Relaxed structures: Fm-3m ThP(100) on Cmce Ba5Sb4(100)

5 cells of ThP(100) on 1 of Ba5Sb4(100), with [031] along [010]; the film is strained by −1.6% and −2.1% in the plane and +0.6% along its normal. The learned potential PET-MAD placed the film on the substrate, for up to three pairs of terminations. DFT then relaxed up to 6 Å on each side of the interface, with the rest of the substrate held and the rest of the film rigid, and the same atoms of each slab alone.

The interface (30 Ba, 20 P, 24 Sb and 20 Th atoms), relaxed in r2SCAN+rVV10:
94
Lattice="9.0642 0 0 0 9.1066 0 0 0 50.4" pbc="T T F"
Sb 9.062 -0.001 7.07
Sb 4.533 4.553 7.073
Ba 2.857 1.688 7.962
Ba 7.39 2.866 7.969
Ba 1.677 6.245 7.963
Ba 6.205 7.418 7.969
Sb 5.549 1.024 10.467
Sb 1.018 3.528 10.465
Sb 8.053 5.58 10.467
Sb 3.52 8.085 10.472
Ba 4.533 4.554 10.56
Ba 9.063 9.105 10.559
Ba 2.992 1.511 13.107
Ba 7.524 3.042 13.107
Ba 1.54 6.064 13.107
Ba 6.072 7.596 13.107
Sb 0 0 14.042
Sb 4.532 4.553 14.042
Sb 4.532 0 15.872
Sb 0 4.553 15.872
Ba 7.524 1.511 16.808
Ba 2.992 3.042 16.808
Ba 6.072 6.064 16.808
Ba 1.54 7.596 16.808
Ba 4.532 0 19.41
Sb 1.024 1.03 19.41
Sb 5.556 3.524 19.41
Ba 0 4.553 19.41
Sb 3.509 5.583 19.41
Sb 8.041 8.077 19.41
Ba 7.524 1.511 22.013
Ba 2.992 3.042 22.013
Ba 6.072 6.064 22.013
Ba 1.54 7.596 22.013
Sb 4.532 0 22.948
Sb 0 4.553 22.948
Sb 0 0 24.779
Sb 4.532 4.553 24.779
Ba 2.992 1.511 25.714
Ba 7.524 3.042 25.714
Ba 1.54 6.064 25.714
Ba 6.072 7.596 25.714
Ba 4.534 4.552 28.135
Ba 0.001 9.105 28.259
Sb 5.581 1.013 28.379
Sb 1.011 3.497 28.379
Sb 8.057 5.606 28.38
Sb 3.486 8.09 28.379
Ba 3.042 1.575 30.972
Ba 7.5 3.045 30.973
Ba 1.571 6.055 30.972
Ba 6.029 7.526 30.972
Sb 4.536 4.55 31.368
Sb 0.003 9.103 31.9
P 3.631 1.785 34.368
P 7.286 3.633 34.369
Th 4.538 4.546 34.434
P 1.791 5.459 34.369
P 5.446 7.307 34.369
Th 6.409 0.89 34.549
Th 2.669 8.202 34.55
Th 0.901 2.667 34.553
Th 8.176 6.425 34.553
P 0.007 9.099 34.854
P 6.341 0.902 37.419
Th 3.634 1.819 37.411
P 0.913 2.735 37.421
Th 7.253 3.636 37.411
P 4.539 4.545 37.411
Th 1.824 5.455 37.411
P 8.165 6.356 37.421
Th 5.444 7.272 37.411
P 2.737 8.189 37.419
Th 0.007 9.099 37.604
Th 6.353 0.902 40.382
P 3.632 1.813 40.392
Th 0.914 2.723 40.382
P 7.258 3.634 40.392
Th 4.54 4.545 40.382
P 1.819 5.455 40.392
Th 8.165 6.366 40.382
P 5.445 7.277 40.392
Th 2.727 8.187 40.382
P 0.006 9.098 40.392
Th 3.636 1.807 43.191
Th 7.262 3.628 43.191
Th 1.823 5.45 43.191
Th 5.449 7.271 43.191
Th 0.01 9.092 43.191
P 6.356 0.898 43.398
P 0.917 2.72 43.398
P 4.543 4.541 43.398
P 8.169 6.362 43.398
P 2.73 8.184 43.398

The strained slab of Fm-3m ThP(100) alone (20 P and 20 Th atoms), relaxed in r2SCAN+rVV10:
40
Lattice="9.0642 0 0 0 9.1066 0 0 0 22.4" pbc="T T F"
P 3.635 1.812 6.692
P 7.261 3.633 6.692
P 1.822 5.454 6.692
P 5.448 7.276 6.692
P 0.009 9.097 6.693
Th 6.354 0.901 6.918
Th 0.916 2.723 6.918
Th 4.541 4.544 6.918
Th 8.167 6.365 6.918
Th 2.728 8.187 6.918
P 6.353 0.903 9.737
Th 3.634 1.814 9.727
P 0.914 2.724 9.737
Th 7.259 3.635 9.728
P 4.54 4.546 9.738
Th 1.821 5.456 9.727
P 8.165 6.367 9.737
Th 5.446 7.277 9.727
P 2.727 8.188 9.737
Th 0.008 9.099 9.728
Th 6.352 0.904 12.654
P 3.631 1.815 12.664
Th 0.913 2.725 12.654
P 7.257 3.636 12.664
Th 4.539 4.547 12.654
P 1.818 5.458 12.664
Th 8.165 6.368 12.654
P 5.444 7.279 12.664
Th 2.726 8.19 12.654
P 0.006 9.1 12.664
Th 3.635 1.809 15.463
Th 7.261 3.631 15.463
Th 1.822 5.452 15.463
Th 5.448 7.273 15.463
Th 0.009 9.095 15.463
P 6.355 0.9 15.67
P 0.917 2.722 15.67
P 4.542 4.543 15.67
P 8.168 6.364 15.67
P 2.73 8.186 15.67
